Relaxed structures: GeClBr

In GeClBr, every Cl atom was replaced by F or I. Each began in the structure of GeClBr, and the atoms and the lattice relaxed within its symmetry.

GeClBr (C2/m), relaxed in LDA (SIESTA) (doubtful: it relaxed to a cell whose proportions differ from the given one's by over 8%):
{"group": "C2/m", "cell": {"a": 11.832, "b": 3.889, "c": 6.8, "beta": 101.08}, "sites": [["Br", "4i", 0.1118, 0.5, 0.3527], ["Cl", "4i", 0.1243, 0, 0.8932], ["Ge", "4i", 0.2473, 0.5, 0.7555]]}

GeFBr (C2/m), relaxed in r2SCAN+rVV10 (VASP):
{"group": "C2/m", "cell": {"a": 10.549, "b": 3.808, "c": 7.313, "beta": 104.13}, "sites": [["Br", "4i", 0.1082, 0.5, 0.2904], ["F", "4i", 0.162, 0, 0.9621], ["Ge", "4i", 0.2381, 0.5, 0.7885]]}

GeFBr (C2/m), relaxed in LDA (SIESTA):
{"group": "C2/m", "cell": {"a": 10.016, "b": 3.772, "c": 6.875, "beta": 104.0}, "sites": [["Br", "4i", 0.1043, 0.5, 0.3028], ["F", "4i", 0.1594, 0, 0.9399], ["Ge", "4i", 0.2233, 0.5, 0.7803]]}

GeIBr (C2/m), relaxed in r2SCAN+rVV10 (VASP):
{"group": "C2/m", "cell": {"a": 13.73, "b": 4.131, "c": 7.124, "beta": 102.1}, "sites": [["Br", "4i", 0.1334, 0.5, 0.3785], ["Ge", "4i", 0.2419, 0.5, 0.737], ["I", "4i", 0.1149, 0, 0.8522]]}

GeIBr (C2/m), relaxed in rev-vdW-DF2 (VASP):
{"group": "C2/m", "cell": {"a": 13.693, "b": 4.141, "c": 7.121, "beta": 102.13}, "sites": [["Br", "4i", 0.1308, 0.5, 0.3727], ["Ge", "4i", 0.2483, 0.5, 0.7429], ["I", "4i", 0.1153, 0, 0.8564]]}

GeIBr (C2/m), relaxed in LDA (SIESTA):
{"group": "C2/m", "cell": {"a": 13.257, "b": 4.066, "c": 6.983, "beta": 102.48}, "sites": [["Br", "4i", 0.1273, 0.5, 0.369], ["Ge", "4i", 0.2493, 0, 0.2552], ["I", "4i", 0.1122, 0, 0.8548]]}
